Relaxed structures from a DFT study of one Ar atom in amorphous SiBCN with 8% H (modelled as Si28B24N54C8H10)

They can include metastable forms, forms that only their symmetry keeps from distorting, and reference structures, such as a clean host or a free molecule. Many lattices were held, and may come from another functional. Learned potentials proposed many of the starting structures, and made any amorphous part.

A cell of the film with one added Ar (1 Ar, 24 B, 8 C, 10 H, 54 N and 28 Si atoms), relaxed in r2SCAN+rVV10:
125
Lattice="11.104 -0.0794 -0.009 -0.0814 11.1302 0.3757 -0.0096 0.3697 10.8631" pbc="T T T"
Si 5.936 3.828 0.318
N 5.596 5.482 0.296
N 10.892 7.181 0.255
C 2.479 7.533 0.475
N 3.843 10.141 0.508
N 9.075 8.938 0.553
B 8.114 7.814 0.722
N 10.784 3.315 0.755
N 2.268 4.774 0.787
N 10.935 10.308 1.154
H 5.456 5.826 1.253
B 2.198 6.139 1.261
Si 5.731 8.333 1.262
B 9.461 10.139 1.29
C 2.136 1.726 1.382
Si 3.916 2.249 1.395
Si 1.315 3.409 1.442
B 4.816 10.801 1.422
Si 2.926 9.003 1.595
N 8.944 0.02 1.776
Si 10.684 6.45 1.806
N 7.148 7.49 1.804
N 4.612 0.787 1.871
N 6.117 3.349 1.925
B 9.954 3.624 1.927
C 6.005 10.001 1.917
N 9.557 5.001 2.172
N 1.258 6.347 2.386
B 0.465 9.945 2.361
C 4.305 8.198 2.494
N 1.911 10.018 2.61
B 5.057 4.198 2.724
Si 2.077 0.537 2.832
N 3.892 3.362 2.767
N 9.907 7.486 2.828
Si 7.357 10.719 2.881
B 6.968 2.802 2.965
N 9.904 2.618 3.104
B 5.032 9.425 3.107
B 8.463 5.062 3.213
N 5.239 5.46 3.178
Si 10.023 0.104 3.264
B 0.176 2.315 3.33
N 1.147 3.391 3.258
B 9.573 8.771 3.365
N 0.465 0.961 3.462
N 10.645 9.674 3.486
Si 4.911 0.673 3.602
C 6.761 1.222 3.585
N 7.811 3.814 3.598
Si 7.317 7.453 3.596
Si 4.448 6.811 3.72
B 1.491 6.557 3.793
C 8.133 9.069 3.886
Si 2.759 2.945 3.961
B 9.831 6.598 3.974
N 3.188 1.207 4.073
N 8.426 6.173 4.17
N 4.891 10.091 4.403
N 2.832 6.552 4.516
N 8.926 0.108 4.619
Si 9.113 3.122 4.575
C 0.149 6.37 4.635
N 5.859 7.544 4.561
B 7.828 1.118 4.738
H 5.975 4.07 4.996
B 8.11 9.955 5.128
Si 0.634 4.577 5.159
N 2.323 3.89 5.337
Si 5.645 8.942 5.536
N 8.143 2.181 5.657
N 10.248 3.811 5.673
N 5.955 3.575 5.896
Si 2.873 5.434 5.859
H 0.776 9.187 6.14
N 7.092 9.726 6.115
B 7.332 3.193 6.309
Si 0.143 6.927 6.446
Ar 0.947 0.891 6.708
N 4.345 5.375 6.678
N 1.216 5.536 6.768
B 5.08 4.077 6.883
H 8.917 6.699 6.866
N 4.797 8.287 6.868
N 0.721 8.522 6.913
H 7.066 10.238 6.994
Si 9.659 4.497 7.222
N 9.783 6.239 7.153
N 7.994 4.01 7.362
H 4.129 8.881 7.363
Si 4.89 6.728 7.631
H 4.571 1.018 7.846
B 1.052 4.837 8.098
N 5.354 3.526 8.22
N 10.889 4.114 8.456
Si 6.792 4.483 8.547
N 6.324 6.2 8.477
Si 1.173 8.947 8.561
N 4.272 1.247 8.796
N 2.271 5.08 8.822
B 2.443 6.504 8.865
N 3.725 7.049 8.853
N 2.815 9.64 9.005
N 1.25 7.319 9.145
B 4.67 2.603 9.167
H 8.53 7.521 9.605
N 11.021 9.605 9.6
H 9.365 1.414 9.73
N 10.382 1.488 9.684
N 1.784 0.644 9.949
Si 11.015 3.102 9.915
Si 3.174 11.1 9.886
Si 3.722 8.363 9.965
N 1.606 3.044 10.078
N 7.28 3.969 10.111
Si 6.327 6.926 10.08
Si 2.806 4.275 10.208
N 7.966 7.322 10.431
N 5.407 8.397 10.416
Si 0.129 11.24 10.394
H 8.096 4.455 10.496
C 4.375 3.31 10.578
B 1.125 7.586 10.563
B 10.297 8.803 10.677
B 1.885 1.816 10.78

A cell of the film with one added Ar (1 Ar, 24 B, 8 C, 10 H, 54 N and 28 Si atoms), relaxed in r2SCAN+rVV10:
125
Lattice="11.104 -0.0794 -0.009 -0.0814 11.1302 0.3757 -0.0096 0.3697 10.8631" pbc="T T T"
N 10.878 7.183 0.235
Si 5.921 3.831 0.299
N 5.585 5.486 0.274
C 2.464 7.538 0.454
N 9.067 8.939 0.544
N 3.825 10.151 0.482
N 10.767 3.316 0.736
B 8.1 7.82 0.703
N 2.252 4.779 0.769
N 10.921 10.322 1.129
H 5.445 5.829 1.233
B 2.184 6.143 1.243
Si 5.715 8.336 1.24
B 9.449 10.147 1.272
C 2.117 1.723 1.361
Si 3.896 2.25 1.375
Si 1.299 3.408 1.418
B 4.799 10.807 1.398
Si 2.911 9.009 1.572
N 8.929 0.029 1.754
Si 10.67 6.451 1.787
N 7.131 7.492 1.782
N 4.597 0.791 1.851
N 6.104 3.353 1.906
B 9.94 3.624 1.91
C 5.989 10.006 1.891
N 9.543 5.001 2.155
B 0.449 9.953 2.335
N 1.244 6.352 2.367
C 4.289 8.204 2.47
N 1.895 10.021 2.589
N 3.876 3.362 2.747
B 5.04 4.2 2.702
Si 2.06 0.539 2.818
N 9.893 7.487 2.808
B 6.953 2.805 2.946
Si 7.342 10.724 2.858
N 9.891 2.617 3.088
B 5.017 9.43 3.083
Si 10.008 0.111 3.246
N 1.134 3.391 3.236
B 8.449 5.064 3.196
N 5.22 5.463 3.153
B 0.164 2.317 3.319
B 9.557 8.774 3.337
N 0.452 0.961 3.461
N 10.626 9.679 3.456
Si 4.895 0.677 3.581
C 6.745 1.225 3.565
N 7.798 3.816 3.58
Si 7.301 7.455 3.573
Si 4.431 6.815 3.697
B 1.476 6.561 3.774
Si 2.743 2.948 3.942
C 8.117 9.072 3.858
B 9.816 6.601 3.955
N 3.173 1.21 4.056
N 8.41 6.177 4.151
N 4.875 10.094 4.38
N 2.816 6.558 4.496
N 5.842 7.546 4.537
N 8.908 0.109 4.597
Si 9.099 3.122 4.558
C 0.134 6.373 4.616
B 7.811 1.119 4.718
H 5.961 4.069 4.976
Si 0.618 4.582 5.144
B 8.094 9.955 5.101
N 2.307 3.896 5.317
Si 5.629 8.944 5.511
N 8.127 2.182 5.638
N 10.232 3.815 5.656
Si 2.858 5.439 5.839
N 5.94 3.577 5.877
H 0.761 9.195 6.121
N 7.077 9.722 6.087
B 7.316 3.193 6.291
Si 0.127 6.934 6.426
N 4.33 5.38 6.656
N 1.202 5.544 6.75
H 8.9 6.703 6.842
N 4.784 8.292 6.846
B 5.065 4.082 6.862
N 0.704 8.53 6.894
H 7.05 10.235 6.963
N 9.766 6.245 7.133
Si 9.643 4.503 7.203
N 7.978 4.012 7.343
H 4.114 8.886 7.339
Si 4.876 6.734 7.609
H 4.534 1.038 7.816
B 1.037 4.846 8.08
N 5.337 3.533 8.201
N 10.873 4.125 8.439
Si 6.776 4.486 8.527
N 6.309 6.205 8.455
Si 1.156 8.949 8.542
N 4.233 1.265 8.765
N 2.258 5.085 8.803
B 2.429 6.509 8.844
N 3.71 7.056 8.83
N 2.796 9.646 8.982
B 4.645 2.612 9.144
N 1.234 7.322 9.125
Ar 7.22 11.222 9.31
H 8.512 7.538 9.58
N 11.003 9.609 9.58
H 9.353 1.433 9.706
N 10.369 1.499 9.655
N 1.762 0.655 9.912
Si 11 3.111 9.895
Si 3.705 8.368 9.943
Si 3.152 11.109 9.859
N 1.591 3.055 10.066
N 7.264 3.97 10.09
Si 6.312 6.931 10.057
Si 2.793 4.283 10.191
N 7.95 7.337 10.406
N 5.39 8.401 10.395
Si 0.109 11.249 10.366
H 8.082 4.452 10.476
B 1.111 7.588 10.543
C 4.359 3.314 10.559
B 10.284 8.807 10.661
B 1.866 1.82 10.756

A cell of the film with one added Ar (1 Ar, 24 B, 8 C, 10 H, 54 N and 28 Si atoms), relaxed in r2SCAN+rVV10:
125
Lattice="11.104 -0.0794 -0.009 -0.0814 11.1302 0.3757 -0.0096 0.3697 10.8631" pbc="T T T"
N 10.892 7.186 0.249
Si 5.936 3.858 0.329
N 5.639 5.515 0.324
C 2.474 7.516 0.476
N 9.087 8.95 0.544
N 3.804 10.075 0.551
N 10.762 3.3 0.743
B 8.12 7.829 0.709
N 2.229 4.778 0.785
N 10.946 10.333 1.134
Si 5.728 8.325 1.25
H 5.549 5.851 1.29
B 2.181 6.136 1.263
B 9.469 10.158 1.27
C 2.128 1.719 1.351
Si 3.903 2.267 1.383
Si 1.295 3.397 1.424
B 4.796 10.783 1.405
Si 2.912 8.957 1.623
N 8.939 0.034 1.75
N 4.615 0.799 1.82
Si 10.681 6.45 1.801
N 7.155 7.495 1.79
N 6.111 3.348 1.923
B 9.943 3.617 1.92
C 5.997 9.997 1.89
N 9.557 4.997 2.167
B 0.457 9.946 2.344
N 1.253 6.355 2.39
C 4.314 8.165 2.492
N 1.899 9.997 2.615
B 5.056 4.191 2.728
Si 2.061 0.53 2.8
N 3.881 3.368 2.759
N 9.903 7.486 2.82
Si 7.352 10.722 2.851
B 6.968 2.801 2.957
N 9.896 2.609 3.1
B 5.035 9.407 3.08
Si 10.012 0.116 3.244
N 1.138 3.387 3.237
B 8.464 5.061 3.21
N 5.259 5.442 3.2
B 0.17 2.312 3.324
B 9.559 8.775 3.34
Si 4.91 0.664 3.548
N 0.46 0.957 3.454
N 10.624 9.681 3.455
C 6.76 1.22 3.558
N 7.81 3.814 3.593
Si 7.318 7.451 3.584
Si 4.458 6.793 3.728
B 1.492 6.556 3.796
Si 2.743 2.939 3.941
C 8.121 9.076 3.858
N 3.173 1.201 4.012
B 9.831 6.603 3.969
N 8.428 6.175 4.165
N 4.903 10.076 4.362
N 2.836 6.538 4.516
N 8.918 0.11 4.601
Si 9.107 3.118 4.57
C 0.148 6.377 4.633
N 5.868 7.527 4.563
B 7.817 1.117 4.719
H 5.985 4.156 5.023
B 8.109 9.953 5.105
Si 0.625 4.582 5.162
N 2.308 3.877 5.327
Si 5.649 8.932 5.52
N 8.129 2.178 5.648
N 10.238 3.815 5.667
N 5.97 3.626 5.904
Si 2.869 5.417 5.858
H 0.797 9.193 6.132
N 7.103 9.706 6.098
Ar 4.791 0.658 6.346
B 7.335 3.204 6.303
Si 0.145 6.938 6.442
N 4.325 5.357 6.703
N 1.209 5.535 6.758
H 8.918 6.71 6.847
B 5.081 4.067 6.904
N 4.8 8.279 6.857
N 0.736 8.532 6.908
H 7.086 10.214 6.977
N 9.78 6.252 7.145
Si 9.656 4.508 7.215
N 8.002 4.005 7.366
H 4.143 8.879 7.359
Si 4.884 6.723 7.63
B 1.042 4.848 8.092
N 5.371 3.478 8.229
H 5.102 0.816 8.442
N 10.879 4.129 8.45
Si 6.795 4.47 8.548
N 6.313 6.185 8.48
Si 1.185 8.956 8.559
N 2.259 5.097 8.813
B 2.439 6.518 8.856
N 3.724 7.056 8.853
N 2.826 9.648 9.02
N 4.419 1.202 9.083
N 1.248 7.331 9.139
B 4.688 2.628 9.255
N 10.385 1.492 9.647
H 8.537 7.555 9.584
N -0.074 9.693 9.6
H 9.369 1.41 9.688
N 1.792 0.678 9.89
Si 11.002 3.11 9.899
Si 3.182 11.085 9.948
Si 3.722 8.363 9.974
N 1.594 3.07 10.064
N 7.271 3.963 10.117
Si 6.339 6.937 10.07
Si 2.783 4.311 10.208
N 7.974 7.349 10.409
N 5.412 8.406 10.4
Si 0.139 11.254 10.369
H 8.097 4.433 10.501
C 4.348 3.396 10.595
B 1.124 7.584 10.56
B 1.883 1.837 10.745
B 10.305 8.812 10.669

A cell of the film with one added Ar (1 Ar, 24 B, 8 C, 10 H, 54 N and 28 Si atoms), relaxed in r2SCAN+rVV10:
125
Lattice="10.8707 -0.2289 -0.0519 -0.2231 10.5665 0.1916 -0.0563 0.1841 11.2328" pbc="T T T"
H 7.135 0.14 0.091
H 8.914 4.266 0.076
N 10.809 0.005 0.341
Si 4.983 7.101 0.446
N 2.235 1.041 0.619
N 3.289 4.318 0.622
H 2.533 3.653 0.724
Si 8.481 2.131 0.799
N 9.203 3.675 0.858
B 0.849 1.214 0.969
N 6.679 7.359 0.983
N 8.704 8.893 1.063
B 9.358 10.22 1.181
Si 5.675 2.996 1.528
N 3.853 6.82 1.642
N 8.999 0.741 1.71
N 6.964 1.948 1.669
N 4.174 10.141 1.699
Si 3.267 0.836 1.968
N 0.59 2.118 2.036
Si 3.916 5.121 2.042
B 9.307 4.274 2.18
Si 7.084 5.959 2.214
Si 7.571 8.444 2.33
N 4.324 2.187 2.502
C 5.777 4.619 2.463
N 8.681 5.48 2.555
Si 7.625 0.825 2.757
N 6.749 9.802 2.895
B 0.479 3.162 3.026
B 0.633 1.095 3.125
Si 5.048 9.666 3.124
N 10.047 3.541 3.19
Si 3.209 7.169 3.182
H 0.904 7.535 3.285
C 2.054 0.495 3.415
N 2.805 5.402 3.363
N 1.777 8.025 3.496
C 7.356 7.194 3.623
N 4.538 8.18 3.793
N 10.481 0.896 4.079
B 8.51 6.095 4.101
N 5.202 0.225 4.196
Si 4.748 1.836 4.196
N 7.905 1.776 4.192
B 2.317 1.86 4.315
Si 9.505 2.369 4.297
C 1.484 3.156 4.288
B 2.487 4.394 4.438
Si 6.221 4.506 4.424
Si 1.584 9.408 4.481
Si 5.833 7.405 4.627
N 5.217 5.838 4.882
N 9.748 6.62 4.85
N 7.82 4.986 4.978
H 10.399 5.839 4.974
N -0.039 9.483 5.134
B 0.107 0.325 5.261
N 3.393 1.775 5.288
C 5.762 2.894 5.284
H 5.055 10.326 5.296
B 7.098 2.019 5.407
N 3.268 4.503 5.621
B 0.659 2.559 5.679
B 4.034 5.755 5.666
N 10.171 2.829 5.838
Si 10.172 7.907 5.918
N 2.536 9.386 5.923
Si 2.841 0.466 6.284
N 6.087 8.067 6.251
C 0.979 1.118 6.394
B 7.941 5.139 6.448
Si 4.303 3.462 6.504
N 7.754 1.448 6.578
B 7.484 7.699 6.6
N 8.65 8.56 6.703
C 3.692 6.768 6.76
N 0.676 7.569 6.958
Si 2.385 8.014 7.017
Si 9.098 2.536 7.11
B 5.032 7.508 7.072
N 7.64 6.379 7.206
N 8.127 3.959 7.314
N 5.224 4.683 7.448
H 0.506 6.678 7.432
N 3.942 0.227 7.598
B 7.208 1.14 7.874
N 3.545 2.78 7.944
Si 0.346 0.748 8.148
B 4.284 5.735 8.084
Si 6.614 3.977 8.16
Si 8.585 9.255 8.315
Si 4.561 1.525 8.548
N 9.931 1.728 8.482
N 5.185 7.147 8.546
N 8.001 0.152 8.612
C 6.278 2.16 8.633
N 2.94 8.605 8.626
N 10.195 9.603 8.697
B 2.749 10.065 8.686
Si 6.971 6.662 8.802
B 2.942 3.687 8.92
H -0.034 9.048 8.851
N 1.826 0.306 9.054
N 3.388 5.053 9.208
B 8.771 1.238 9.291
B 4.155 8.109 9.259
N 6.955 5.096 9.515
N 7.781 8.078 9.47
N 2.042 2.975 9.789
N 4.182 0.892 10.143
B 6.718 2.432 10.117
Si 2.502 1.359 10.216
N 8.079 1.982 10.377
H 1.508 3.518 10.459
B 5.992 4.777 10.539
B 3.729 5.1 10.623
N 4.439 8.536 10.613
N 5.914 3.397 10.992
N 5.021 5.772 10.952
Ar 0.511 7.087 11.086
Si 7.429 8.712 11.065
N 6.363 10.074 11.171
H 0.098 10.287 11.219
Si 4.665 10.161 11.259

A cell of the film with one added Ar (1 Ar, 24 B, 8 C, 10 H, 54 N and 28 Si atoms), relaxed in r2SCAN+rVV10:
125
Lattice="10.8707 -0.2289 -0.0519 -0.2231 10.5665 0.1916 -0.0563 0.1841 11.2328" pbc="T T T"
H 7.129 0.132 0.079
H 8.907 4.256 0.065
N 10.803 -0.004 0.328
Si 4.977 7.092 0.433
N 2.228 1.033 0.606
N 3.281 4.311 0.608
H 2.525 3.645 0.709
Si 8.475 2.121 0.787
N 9.195 3.665 0.847
B 0.843 1.205 0.956
N 6.673 7.35 0.97
N 8.698 8.884 1.049
B 9.352 10.211 1.168
Si 5.67 2.988 1.515
N 3.845 6.812 1.628
N 8.993 0.732 1.698
N 6.958 1.939 1.657
N 4.167 10.133 1.686
Si 3.26 0.828 1.954
N 0.583 2.11 2.023
Si 3.909 5.112 2.029
B 9.302 4.264 2.167
Si 7.078 5.95 2.202
Si 7.566 8.435 2.317
C 5.771 4.61 2.45
N 4.318 2.179 2.489
N 8.674 5.47 2.543
Si 7.619 0.815 2.745
N 6.744 9.792 2.882
B 0.472 3.153 3.014
B 0.628 1.087 3.112
Si 5.042 9.658 3.111
N 10.041 3.533 3.178
Si 3.203 7.161 3.169
N 2.798 5.393 3.349
H 0.898 7.524 3.277
C 2.049 0.487 3.402
N 1.77 8.016 3.483
C 7.35 7.185 3.611
N 4.532 8.171 3.779
N 10.476 0.887 4.067
B 8.504 6.086 4.088
N 5.197 0.217 4.183
Si 4.742 1.828 4.183
N 7.899 1.766 4.18
B 2.311 1.852 4.302
Si 9.499 2.36 4.285
C 1.478 3.147 4.275
B 2.482 4.385 4.425
Si 6.215 4.497 4.412
Si 1.578 9.399 4.468
Si 5.828 7.397 4.613
N 9.743 6.61 4.838
N 5.211 5.83 4.868
N 7.814 4.977 4.966
H 10.393 5.829 4.962
N -0.045 9.474 5.121
B 0.102 0.316 5.249
N 3.387 1.766 5.275
C 5.757 2.885 5.271
H 5.053 10.318 5.283
B 7.092 2.011 5.394
N 3.262 4.495 5.608
B 0.653 2.55 5.666
B 4.028 5.747 5.653
N 10.165 2.82 5.826
Si 10.166 7.898 5.905
N 2.531 9.377 5.909
N 6.082 8.058 6.238
Si 2.835 0.457 6.27
C 0.973 1.109 6.381
B 7.936 5.13 6.436
Si 4.298 3.453 6.491
N 7.748 1.44 6.566
B 7.479 7.69 6.587
C 3.687 6.76 6.746
N 8.645 8.552 6.691
N 0.671 7.56 6.945
Si 2.38 8.006 7.004
Si 9.092 2.526 7.098
B 5.026 7.499 7.059
N 7.635 6.37 7.193
N 8.122 3.95 7.301
N 5.219 4.674 7.434
H 0.501 6.67 7.419
N 3.936 0.218 7.585
B 7.202 1.132 7.862
N 3.54 2.772 7.93
Si 0.34 0.738 8.135
Si 6.608 3.969 8.147
B 4.278 5.727 8.07
Si 8.579 9.246 8.303
Si 4.555 1.516 8.536
N 9.926 1.719 8.469
N 5.18 7.138 8.532
N 7.995 0.143 8.599
C 6.272 2.151 8.621
N 2.936 8.597 8.612
N 10.189 9.594 8.686
B 2.743 10.056 8.674
Si 6.966 6.653 8.789
H -0.039 9.038 8.837
B 2.934 3.679 8.906
N 1.82 0.296 9.042
N 3.384 5.044 9.194
B 4.151 8.1 9.245
B 8.765 1.229 9.278
N 6.949 5.088 9.502
N 7.775 8.07 9.458
N 2.036 2.967 9.775
N 4.176 0.883 10.129
B 6.713 2.424 10.105
Si 2.495 1.35 10.203
N 8.073 1.973 10.364
H 1.501 3.51 10.444
B 5.986 4.768 10.526
B 3.722 5.092 10.609
N 4.437 8.528 10.598
N 5.014 5.763 10.94
N 5.908 3.389 10.98
Ar 0.447 6.964 10.991
Si 7.422 8.703 11.052
N 6.357 10.066 11.158
Si 4.659 10.153 11.246
H 0.092 10.28 11.204

A cell of the film with one added Ar (1 Ar, 24 B, 8 C, 10 H, 54 N and 28 Si atoms), relaxed in r2SCAN+rVV10:
125
Lattice="10.8707 -0.2289 -0.0519 -0.2231 10.5665 0.1916 -0.0563 0.1841 11.2328" pbc="T T T"
H 7.134 0.133 0.126
H 8.912 4.258 0.108
N 10.81 -0.005 0.373
Si 4.984 7.093 0.478
N 2.234 1.033 0.65
N 3.286 4.311 0.652
Si 8.481 2.123 0.83
H 2.53 3.647 0.754
N 9.202 3.667 0.889
B 0.849 1.205 1
N 6.678 7.351 1.014
N 8.704 8.885 1.093
B 9.358 10.211 1.212
Si 5.675 2.989 1.559
N 8.998 0.733 1.74
N 6.964 1.941 1.7
N 3.854 6.814 1.675
N 4.173 10.133 1.73
Si 3.266 0.828 1.999
N 0.589 2.11 2.067
Si 3.913 5.114 2.073
B 9.307 4.266 2.211
Si 7.083 5.951 2.246
Si 7.571 8.436 2.361
N 4.324 2.18 2.533
C 5.776 4.611 2.494
N 8.68 5.472 2.586
Si 7.625 0.817 2.788
N 6.749 9.794 2.926
B 0.478 3.154 3.057
B 0.633 1.088 3.156
N 10.047 3.533 3.22
Si 3.209 7.162 3.214
Si 5.048 9.659 3.155
H 0.905 7.526 3.32
C 2.054 0.488 3.446
N 2.803 5.394 3.393
N 1.777 8.017 3.528
C 7.355 7.186 3.655
N 4.538 8.173 3.825
N 10.481 0.888 4.11
B 8.509 6.087 4.133
N 5.202 0.218 4.228
Si 4.748 1.829 4.227
N 7.905 1.768 4.223
B 2.317 1.853 4.346
Si 9.505 2.361 4.328
C 1.483 3.148 4.318
B 2.486 4.387 4.469
Si 6.221 4.498 4.455
Si 1.584 9.401 4.512
Si 5.833 7.398 4.658
N 5.216 5.831 4.913
N 9.748 6.612 4.882
N 7.82 4.979 5.009
H 10.398 5.83 5.007
N -0.039 9.475 5.165
B 0.107 0.317 5.292
N 3.392 1.767 5.319
C 5.762 2.887 5.314
H 5.055 10.319 5.328
B 7.097 2.012 5.438
B 0.658 2.551 5.71
N 3.267 4.496 5.652
B 4.034 5.748 5.697
N 10.17 2.821 5.869
Si 10.171 7.899 5.949
N 2.536 9.378 5.953
Si 2.84 0.458 6.315
N 6.087 8.059 6.283
C 0.978 1.11 6.425
Si 4.302 3.454 6.535
B 7.941 5.131 6.48
N 7.754 1.441 6.609
B 7.484 7.691 6.631
N 8.65 8.552 6.735
C 3.692 6.761 6.791
N 0.675 7.562 6.991
Si 2.385 8.007 7.049
Si 9.097 2.528 7.141
B 5.032 7.501 7.103
N 7.64 6.371 7.237
N 8.127 3.951 7.345
N 5.223 4.675 7.479
H 0.504 6.673 7.468
N 3.941 0.218 7.629
B 7.207 1.132 7.905
N 3.545 2.773 7.974
B 4.283 5.728 8.114
Si 0.345 0.739 8.18
Si 6.613 3.969 8.191
Si 8.584 9.247 8.347
N 9.931 1.72 8.513
N 7.999 0.144 8.643
Si 4.56 1.517 8.579
N 5.185 7.139 8.577
C 6.277 2.152 8.664
N 2.939 8.598 8.657
N 10.194 9.595 8.731
B 2.748 10.057 8.718
Si 6.971 6.654 8.833
H -0.035 9.039 8.883
B 2.941 3.679 8.951
N 1.825 0.297 9.086
N 3.387 5.045 9.238
B 8.77 1.23 9.322
B 4.155 8.101 9.29
N 6.954 5.088 9.546
N 7.78 8.071 9.502
N 2.042 2.967 9.819
B 6.718 2.424 10.148
N 4.181 0.883 10.173
Si 2.501 1.351 10.247
N 8.078 1.974 10.408
H 1.507 3.51 10.488
B 5.991 4.769 10.57
N 4.44 8.528 10.644
B 3.727 5.093 10.653
N 5.913 3.39 11.023
N 5.02 5.764 10.983
Si 7.427 8.704 11.096
Ar 0.557 7.072 11.197
N 6.362 10.067 11.203
Si 4.664 10.153 11.29
H 0.099 10.277 11.25

A cell of the film (24 B, 8 C, 10 H, 54 N and 28 Si atoms), relaxed in r2SCAN+rVV10:
124
Lattice="10.8707 -0.2289 -0.0519 -0.2231 10.5665 0.1916 -0.0563 0.1841 11.2328" pbc="T T T"
H 7.135 0.141 0.094
H 8.908 4.265 0.077
N 10.808 0.008 0.337
Si 4.984 7.102 0.444
N 2.234 1.043 0.617
N 3.287 4.32 0.619
H 2.534 3.652 0.721
Si 8.48 2.13 0.798
N 9.2 3.675 0.858
B 0.849 1.216 0.966
N 6.679 7.36 0.98
N 8.704 8.895 1.059
B 9.357 10.222 1.179
Si 5.675 2.997 1.526
N 3.853 6.822 1.64
N 8.999 0.742 1.709
N 6.963 1.948 1.667
N 4.173 10.142 1.697
Si 3.266 0.838 1.965
N 0.59 2.12 2.035
Si 3.914 5.122 2.04
B 9.306 4.273 2.179
Si 7.083 5.96 2.213
Si 7.572 8.445 2.328
N 4.323 2.189 2.5
C 5.776 4.62 2.461
N 8.679 5.479 2.554
Si 7.625 0.825 2.756
N 6.749 9.802 2.892
B 0.478 3.164 3.025
B 0.634 1.097 3.123
Si 5.048 9.668 3.122
N 10.047 3.543 3.189
Si 3.21 7.17 3.181
H 0.906 7.533 3.291
C 2.055 0.497 3.413
N 2.805 5.403 3.36
N 1.778 8.025 3.497
C 7.356 7.195 3.621
N 4.538 8.181 3.791
N 10.482 0.897 4.078
B 8.51 6.096 4.099
N 5.203 0.228 4.193
Si 4.748 1.838 4.194
N 7.905 1.777 4.19
B 2.317 1.862 4.313
Si 9.505 2.37 4.296
C 1.484 3.157 4.286
B 2.488 4.395 4.436
Si 6.221 4.507 4.422
Si 1.585 9.409 4.48
Si 5.834 7.407 4.624
N 9.749 6.62 4.847
N 5.217 5.84 4.88
N 7.82 4.987 4.976
H 10.4 5.84 4.969
N -0.039 9.485 5.132
B 0.108 0.327 5.26
N 3.393 1.776 5.286
C 5.763 2.896 5.282
H 5.058 10.329 5.294
B 7.098 2.021 5.405
N 3.268 4.504 5.619
B 0.659 2.56 5.678
B 4.035 5.757 5.663
N 10.171 2.83 5.837
Si 10.172 7.907 5.914
N 2.537 9.388 5.921
N 6.088 8.068 6.249
Si 2.841 0.468 6.282
C 0.979 1.119 6.392
B 7.942 5.139 6.447
Si 4.304 3.463 6.502
N 7.754 1.449 6.576
B 7.485 7.7 6.597
N 8.651 8.561 6.701
C 3.693 6.769 6.757
N 0.679 7.568 6.952
Si 2.387 8.016 7.014
Si 9.098 2.536 7.109
B 5.033 7.509 7.07
N 7.64 6.379 7.204
N 8.127 3.96 7.312
N 5.224 4.684 7.445
H 0.511 6.672 7.416
N 3.943 0.228 7.596
B 7.208 1.141 7.873
N 3.546 2.781 7.941
Si 0.347 0.748 8.146
B 4.284 5.736 8.081
Si 6.614 3.978 8.158
Si 8.585 9.256 8.313
Si 4.561 1.526 8.546
N 9.932 1.729 8.48
N 5.186 7.147 8.543
N 8.001 0.153 8.61
C 6.278 2.161 8.632
N 2.941 8.607 8.624
N 10.196 9.603 8.695
B 2.75 10.066 8.684
Si 6.971 6.663 8.799
H -0.033 9.048 8.847
B 2.942 3.687 8.917
N 1.826 0.306 9.052
N 3.389 5.053 9.205
B 8.771 1.238 9.289
B 4.157 8.11 9.256
N 6.955 5.097 9.513
N 7.78 8.08 9.467
N 2.043 2.975 9.786
N 4.182 0.892 10.14
B 6.719 2.433 10.115
Si 2.501 1.359 10.214
N 8.079 1.983 10.375
H 1.509 3.518 10.455
B 5.992 4.778 10.537
B 3.728 5.101 10.62
N 4.444 8.538 10.609
N 5.914 3.399 10.99
N 5.02 5.773 10.95
Si 7.428 8.713 11.062
N 6.364 10.076 11.17
H 0.097 10.292 11.214
Si 4.665 10.163 11.257
